Relaxed structures from a DFT study of Si on In's site at the In core of the 30° Shockley partial in InP (F-43m)

They can include metastable forms and reference structures, such as a clean host or a free molecule. Learned potentials proposed many of the starting structures, and made any amorphous part.

The defect in the dipole's cell (In287P288Si, charge +2, net moment 1 μB), relaxed in r2SCAN:
576
Lattice="22.3452 -20.4671 0.9988 21.172 20.4671 -0.9253 0 0 16.707" pbc="T T T"
P 13.007 9.789 -0.407
In 27.538 7.229 -0.254
P 27.513 9.78 -0.257
In 15.433 10.634 -0.281
In 29.911 10.638 -0.342
P 15.465 13.203 -0.259
P 17.895 6.39 -0.229
P 25.139 6.376 -0.196
In 20.313 7.228 -0.194
P 20.285 9.784 -0.209
In 22.698 10.629 -0.204
P 22.7 13.185 -0.165
In 17.893 14.043 -0.179
In 25.106 14.035 -0.2
In 25.207 3.825 -0.136
P 17.961 16.605 -0.089
P 25.129 16.59 -0.116
In 20.388 17.47 -0.063
In 15.863 0.441 0.034
In 22.947 0.414 0.025
P 13.525 -0.481 0.14
In 28.004 -2.982 0.241
In 13.552 -3.036 0.293
P 30.524 -7.229 0.392
P 32.942 -3.746 0.37
In 11.18 -6.568 0.484
In 32.94 -6.341 0.488
P 11.23 -4.054 0.494
P 8.742 -7.29 0.62
In 6.349 -3.011 0.738
In 35.341 -2.908 0.867
P 6.389 -0.447 0.872
In 4.056 0.467 0.993
P 42.925 -0.436 1.089
In 40.533 0.434 1.148
P 4.407 3.001 1.246
In 6.86 3.831 1.306
P 35.391 -0.297 1.365
P 6.922 6.388 1.421
In 35.915 3.847 1.543
P 9.975 -0.64 1.631
P 35.945 6.396 1.564
In 9.361 7.202 1.617
P 11.893 2.92 1.717
P 33.511 2.913 1.74
In 31.145 7.278 1.698
P 31.137 9.819 1.727
In 11.796 10.665 1.663
In 14.303 3.825 1.843
P 14.245 6.383 1.762
P 28.758 6.395 1.827
In 16.668 7.231 1.848
P 16.652 9.792 1.818
In 26.31 10.63 1.84
In 28.801 3.846 1.893
P 21.524 6.378 1.903
In 23.932 7.226 1.894
P 23.904 9.781 1.882
In 19.074 10.634 1.877
P 19.091 13.195 1.914
P 26.306 13.183 1.875
In 21.508 14.045 1.931
P 31.518 -0.313 2.006
P 19.184 2.976 1.953
P 26.42 2.971 1.956
In 21.594 3.824 1.969
P 21.563 16.604 2.022
In 23.976 17.469 1.997
P 24.19 -0.442 2.111
In 12.245 0.408 2.142
In 19.355 0.427 2.136
In 26.582 0.421 2.074
In 21.94 -16.613 2.246
P 16.954 -0.427 2.185
P 19.525 -17.478 2.294
P 22.008 -14.056 2.334
In 24.428 -13.203 2.341
In 21.996 -6.395 2.34
P 21.935 -3.838 2.264
In 17.106 -2.98 2.299
In 24.346 -2.994 2.273
Si 33.529 0.704 2.339
In 17.187 -13.211 2.4
P 17.194 -10.656 2.426
P 24.455 -10.641 2.372
In 19.606 -9.8 2.376
In 26.877 -9.792 2.417
P 19.584 -7.244 2.358
P 26.881 -7.224 2.386
In 14.756 -6.404 2.447
P 14.713 -3.849 2.408
P 29.282 -3.782 2.362
In 31.708 -2.907 2.423
In 29.304 -6.364 2.461
In 9.964 -3.105 2.477
P 31.728 -10.686 2.561
In 12.377 -9.818 2.566
P 12.36 -7.272 2.608
P 34.165 -7.219 2.597
In 7.536 -6.441 2.717
In 36.595 -6.39 2.81
P 7.561 -3.89 2.776
In 7.822 0.427 2.803
P 36.651 -3.814 2.893
In 39.108 -3.007 3.004
P 2.956 -0.438 3.096
P 39.328 -0.452 3.213
In 0.567 0.437 3.151
In 36.96 0.412 3.349
P 8.134 2.927 3.377
P 37.114 2.976 3.588
In 10.593 3.722 3.745
P 10.585 6.308 3.727
In 34.776 7.274 3.666
In 32.354 3.964 3.81
P 32.356 6.483 3.778
In 13.001 7.21 3.833
P 13.006 9.787 3.77
In 29.93 10.648 3.831
P 17.886 6.377 3.949
In 27.55 7.244 3.921
P 27.525 9.795 3.919
In 15.429 10.641 3.894
P 15.451 13.212 3.913
P 15.527 2.97 3.969
P 30.013 2.986 3.969
In 17.952 3.819 4.025
In 25.212 3.828 4.04
P 25.151 6.381 3.98
In 20.305 7.225 3.985
P 20.285 9.784 3.966
In 22.698 10.635 3.973
P 22.714 13.195 4.01
In 17.881 14.043 4.003
In 25.124 14.053 3.977
In 30.15 0.427 4.11
P 22.817 2.971 4.065
P 17.938 16.604 4.101
P 25.188 16.614 4.058
In 20.364 17.464 4.119
P 20.597 -0.435 4.21
P 27.779 -0.447 4.182
In 15.664 0.425 4.235
In 22.991 0.421 4.195
P 23.126 -17.474 4.333
In 25.551 -16.612 4.339
In 20.726 -2.987 4.347
In 18.34 -16.611 4.396
P 25.628 -14.055 4.433
In 20.805 -13.2 4.428
P 23.217 -7.238 4.435
In 18.383 -6.393 4.448
P 18.325 -3.839 4.38
P 25.579 -3.84 4.378
In 27.994 -2.993 4.424
P 13.224 -0.437 4.368
P 18.392 -14.056 4.474
In 28.054 -13.21 4.5
P 20.817 -10.643 4.462
P 28.092 -10.645 4.516
In 16.006 -9.797 4.525
In 23.234 -9.796 4.456
P 15.98 -7.249 4.517
In 25.636 -6.399 4.462
In 13.478 -2.987 4.475
P 13.604 -10.657 4.62
In 30.519 -9.8 4.628
P 30.536 -7.22 4.567
P 33.008 -3.739 4.55
In 11.116 -6.36 4.67
In 32.955 -6.334 4.659
P 11.06 -3.77 4.688
P 8.738 -7.267 4.795
In 6.434 -3.002 4.906
In 35.467 -2.994 5.014
P 6.728 -0.441 4.996
In 4.282 0.426 5.133
In 33.62 0.659 5.064
P 42.859 -0.442 5.282
P 35.821 -0.48 5.449
In 40.473 0.433 5.354
P 4.441 2.981 5.41
In 6.883 3.813 5.462
P 6.932 6.377 5.583
In 35.962 3.926 5.677
P 35.983 6.461 5.742
P 33.582 3.084 5.836
In 9.363 7.201 5.784
In 11.794 10.665 5.839
P 11.841 2.885 5.925
P 14.23 6.36 5.944
In 31.149 7.277 5.895
P 31.138 9.819 5.908
In 14.273 3.794 6.032
In 28.798 3.848 6.044
P 28.76 6.398 6.003
In 16.655 7.219 6.023
P 16.646 9.783 5.99
In 26.308 10.625 6.015
P 19.19 2.977 6.126
P 26.419 2.969 6.134
In 21.599 3.825 6.143
P 21.525 6.379 6.078
In 23.933 7.225 6.067
P 23.901 9.779 6.058
In 19.069 10.628 6.052
P 19.091 13.189 6.085
P 26.299 13.177 6.057
In 21.508 14.044 6.103
P 31.516 -0.379 6.153
P 21.569 16.604 6.189
In 23.982 17.477 6.155
P 16.974 -0.436 6.281
P 24.188 -0.44 6.303
In 19.368 0.427 6.268
In 26.582 0.42 6.272
In 21.929 -16.612 6.428
P 21.937 -3.834 6.449
P 19.514 -17.48 6.474
P 22.001 -14.055 6.511
In 24.418 -13.198 6.519
P 24.449 -10.64 6.547
P 19.589 -7.231 6.542
In 22.002 -6.389 6.52
P 14.714 -3.857 6.533
P 29.271 -3.815 6.531
In 17.106 -2.987 6.454
In 24.348 -2.992 6.452
In 17.219 -13.176 6.576
P 17.209 -10.628 6.611
In 19.62 -9.785 6.556
In 26.872 -9.798 6.597
P 26.872 -7.234 6.562
In 14.762 -6.411 6.604
In 29.294 -6.384 6.637
In 31.688 -2.919 6.563
In 12.104 0.401 6.564
P 31.728 -10.687 6.733
In 12.378 -9.823 6.701
P 12.363 -7.278 6.697
P 34.163 -7.222 6.776
In 7.529 -6.455 6.904
In 9.927 -3.104 6.917
In 36.597 -6.414 7.01
P 7.528 -3.909 6.997
P 36.653 -3.85 7.119
In 39.092 -2.996 7.201
P 2.991 -0.427 7.187
In 7.675 0.442 7.231
In 0.596 0.437 7.272
P 39.285 -0.438 7.448
In 36.909 0.481 7.568
P 8.087 2.961 7.58
P 9.929 -0.63 7.742
P 37.1 3.023 7.755
In 34.77 7.298 7.84
In 10.559 3.74 7.941
In 32.368 3.887 7.939
P 10.573 6.32 7.905
P 13.005 9.786 7.946
P 32.372 6.436 7.959
In 12.995 7.211 8.009
In 29.914 10.634 8.007
P 15.556 2.976 8.142
P 30.007 3.003 8.132
P 17.893 6.393 8.125
In 27.543 7.229 8.098
P 20.282 9.786 8.145
P 27.515 9.779 8.096
In 15.433 10.626 8.075
P 15.466 13.191 8.1
In 30.224 0.467 8.21
P 22.81 2.967 8.243
In 17.968 3.839 8.197
In 25.208 3.823 8.217
P 25.143 6.375 8.157
In 20.311 7.23 8.161
In 22.696 10.631 8.151
P 22.697 13.187 8.19
In 17.891 14.039 8.178
In 25.104 14.036 8.155
P 25.126 16.591 8.239
P 17.962 16.601 8.272
In 20.388 17.468 8.295
P 20.549 -0.43 8.391
P 27.837 -0.437 8.352
In 15.863 0.442 8.388
In 22.953 0.415 8.372
P 23.136 -17.476 8.5
In 25.562 -16.617 8.499
In 20.708 -2.982 8.522
P 13.525 -0.481 8.494
In 18.342 -16.607 8.578
P 25.631 -14.059 8.599
In 20.81 -13.198 8.609
P 20.824 -10.642 8.639
In 23.238 -9.795 8.635
P 23.222 -7.237 8.612
In 18.37 -6.384 8.627
In 25.639 -6.396 8.638
P 18.302 -3.829 8.558
P 25.587 -3.836 8.553
In 13.552 -3.035 8.646
In 28.003 -2.988 8.588
P 18.399 -14.052 8.652
In 28.061 -13.226 8.667
P 28.091 -10.659 8.691
In 15.992 -9.786 8.704
P 15.961 -7.233 8.699
P 30.529 -7.233 8.745
P 32.972 -3.746 8.72
P 13.58 -10.621 8.8
In 30.517 -9.812 8.804
In 11.18 -6.568 8.837
In 32.946 -6.339 8.836
P 11.23 -4.053 8.847
P 8.743 -7.292 8.971
In 6.347 -3.013 9.093
In 35.413 -2.97 9.193
P 6.384 -0.448 9.228
In 4.049 0.464 9.349
P 42.943 -0.439 9.45
In 40.554 0.43 9.512
P 35.658 -0.422 9.621
P 4.402 2.999 9.601
In 6.857 3.828 9.66
P 6.919 6.386 9.775
In 35.961 3.921 9.868
P 35.979 6.458 9.911
P 9.973 -0.641 9.986
In 9.358 7.198 9.97
In 31.149 7.283 10.049
In 11.793 10.66 10.016
P 11.892 2.919 10.071
P 33.547 3.152 10.063
P 14.243 6.383 10.116
P 31.139 9.824 10.081
In 14.302 3.825 10.197
In 28.808 3.841 10.234
P 28.765 6.392 10.178
In 16.666 7.231 10.204
In 23.935 7.225 10.247
P 16.65 9.793 10.179
P 23.906 9.78 10.235
In 19.072 10.634 10.233
In 26.312 10.629 10.193
P 26.307 13.183 10.228
P 19.186 2.977 10.306
P 26.425 2.968 10.307
In 21.596 3.823 10.322
P 21.526 6.378 10.256
P 19.088 13.195 10.272
In 21.505 14.046 10.288
P 31.308 -0.453 10.385
In 26.583 0.418 10.418
P 21.559 16.605 10.383
In 23.973 17.469 10.354
P 16.958 -0.425 10.538
P 24.189 -0.442 10.46
In 12.244 0.408 10.496
In 19.36 0.428 10.488
In 33.545 0.673 10.483
P 19.528 -17.481 10.648
In 21.941 -16.617 10.602
P 21.935 -3.835 10.616
In 24.345 -2.994 10.622
P 22.007 -14.06 10.688
In 17.217 -13.177 10.75
In 24.426 -13.211 10.694
P 24.447 -10.651 10.725
In 19.619 -9.786 10.728
P 19.589 -7.233 10.711
P 26.859 -7.248 10.739
In 22 -6.39 10.692
P 29.24 -3.839 10.711
In 17.108 -2.978 10.652
P 17.208 -10.629 10.779
In 26.868 -9.81 10.77
In 14.758 -6.4 10.801
In 29.28 -6.405 10.813
P 14.714 -3.845 10.761
In 9.964 -3.106 10.83
In 31.661 -2.984 10.758
P 31.725 -10.691 10.914
In 12.379 -9.813 10.92
P 12.362 -7.267 10.962
P 34.162 -7.226 10.951
In 7.539 -6.447 11.071
P 7.562 -3.894 11.13
In 36.597 -6.415 11.178
In 7.82 0.426 11.156
P 36.655 -3.848 11.268
In 39.104 -3.017 11.367
P 2.952 -0.438 11.457
In 0.56 0.435 11.52
P 39.359 -0.464 11.59
In 37.001 0.414 11.682
P 8.133 2.926 11.731
P 37.112 2.979 11.922
In 34.782 7.282 12.016
In 10.592 3.722 12.099
P 10.583 6.307 12.082
P 32.352 6.518 12.149
P 13.004 9.788 12.126
In 32.339 4.004 12.153
In 13 7.21 12.187
In 29.935 10.64 12.191
P 15.527 2.97 12.322
P 30.015 2.985 12.319
P 17.887 6.376 12.303
P 25.156 6.378 12.332
In 20.306 7.224 12.338
In 27.555 7.243 12.271
P 20.286 9.782 12.32
P 27.528 9.793 12.272
In 15.427 10.642 12.258
In 22.7 10.634 12.326
P 15.447 13.213 12.289
In 25.125 14.051 12.33
P 22.819 2.969 12.418
In 17.953 3.818 12.379
In 25.215 3.824 12.392
P 22.715 13.193 12.363
In 17.878 14.042 12.363
P 25.19 16.613 12.412
In 22.998 0.42 12.55
In 30.088 0.424 12.465
P 17.931 16.604 12.47
In 20.358 17.464 12.481
P 27.732 -0.459 12.551
P 20.602 -0.434 12.564
In 15.665 0.424 12.588
P 23.121 -17.476 12.693
In 18.342 -16.613 12.749
In 25.548 -16.616 12.696
P 18.326 -3.837 12.734
P 25.566 -3.849 12.731
In 20.728 -2.986 12.701
P 13.225 -0.437 12.721
P 18.395 -14.057 12.826
P 25.625 -14.059 12.789
In 20.807 -13.202 12.783
P 20.816 -10.645 12.816
In 23.232 -9.8 12.81
P 23.21 -7.242 12.789
In 18.385 -6.39 12.803
In 25.628 -6.406 12.815
In 13.479 -2.988 12.829
In 27.98 -3.006 12.77
In 28.051 -13.216 12.855
P 28.088 -10.652 12.871
In 16.008 -9.791 12.879
P 15.981 -7.243 12.872
P 30.527 -7.234 12.921
P 32.98 -3.757 12.9
P 13.607 -10.649 12.976
In 30.515 -9.811 12.983
In 11.117 -6.362 13.026
In 32.946 -6.348 13.013
P 11.061 -3.772 13.042
P 8.74 -7.273 13.151
In 6.436 -3.004 13.259
P 6.729 -0.443 13.35
In 35.435 -3.008 13.359
In 4.285 0.425 13.489
In 33.54 0.658 13.637
P 42.843 -0.441 13.655
In 40.452 0.431 13.743
P 35.773 -0.471 13.769
P 4.443 2.98 13.765
In 6.883 3.813 13.817
P 6.932 6.377 13.938
In 35.966 3.916 14.018
P 35.98 6.452 14.092
In 9.364 7.202 14.14
P 33.565 3.116 14.194
In 11.794 10.667 14.195
P 11.841 2.885 14.278
P 14.23 6.359 14.297
In 31.152 7.268 14.277
P 16.648 9.781 14.348
P 31.139 9.812 14.276
In 14.274 3.793 14.385
In 28.794 3.853 14.39
P 21.527 6.377 14.43
P 28.758 6.4 14.359
In 16.656 7.217 14.378
In 23.935 7.224 14.417
P 23.903 9.777 14.41
In 19.071 10.626 14.406
In 26.309 10.623 14.368
P 19.095 13.187 14.44
P 26.3 13.175 14.41
P 31.425 -0.412 14.527
P 19.191 2.975 14.479
P 26.418 2.968 14.49
In 21.6 3.823 14.496
In 21.511 14.043 14.457
P 21.572 16.602 14.542
In 23.984 17.476 14.509
P 16.975 -0.437 14.635
In 19.369 0.425 14.622
In 26.575 0.419 14.649
P 24.183 -0.442 14.668
P 19.503 -17.482 14.836
In 21.922 -16.615 14.787
P 21.935 -3.836 14.805
In 17.106 -2.988 14.809
In 24.346 -2.994 14.809
P 21.996 -14.059 14.869
In 17.216 -13.18 14.926
In 24.414 -13.202 14.874
P 24.444 -10.644 14.903
In 19.617 -9.788 14.91
P 19.587 -7.234 14.897
P 26.863 -7.241 14.916
In 22 -6.392 14.876
P 14.714 -3.859 14.888
P 29.247 -3.828 14.883
In 31.662 -2.951 14.916
In 12.105 0.401 14.917
P 17.207 -10.631 14.964
In 26.867 -9.804 14.951
In 14.762 -6.412 14.959
In 29.284 -6.396 14.988
P 31.728 -10.687 15.091
In 12.378 -9.827 15.059
P 12.363 -7.281 15.053
P 34.159 -7.218 15.134
In 7.531 -6.457 15.257
P 7.53 -3.91 15.35
In 9.929 -3.104 15.27
In 36.584 -6.383 15.375
P 36.613 -3.802 15.498
P 2.992 -0.428 15.542
In 39.068 -2.991 15.56
In 0.598 0.437 15.63
In 7.679 0.443 15.583
P 39.195 -0.428 15.824
P 8.09 2.962 15.933
In 36.793 0.486 15.956
P 9.932 -0.631 16.095
P 37.071 3.017 16.119
In 34.766 7.277 16.198
In 10.561 3.741 16.295
In 32.365 3.833 16.33
P 10.575 6.322 16.26
P 32.377 6.39 16.339
In 12.997 7.213 16.363
P 15.557 2.975 16.495
P 29.987 3.011 16.489
In 17.968 3.837 16.55
In 30.233 0.485 16.602
P 22.809 2.966 16.598
P 20.545 -0.433 16.747
P 27.853 -0.431 16.729
P 23.137 -17.476 16.855
In 18.327 -16.613 16.938
In 25.563 -16.615 16.853
P 18.3 -3.834 16.913
P 25.59 -3.834 16.911
In 20.706 -2.985 16.878
P 18.385 -14.059 17.007
P 25.631 -14.058 16.953
In 20.8 -13.203 16.965
In 28.061 -13.224 17.022
P 28.091 -10.656 17.045
P 20.819 -10.646 16.994
In 23.235 -9.796 16.991
P 23.222 -7.238 16.967
In 18.366 -6.39 16.982
In 25.64 -6.394 16.995
In 15.988 -9.796 17.059
P 15.958 -7.242 17.054
P 13.577 -10.64 17.156
In 30.515 -9.809 17.16
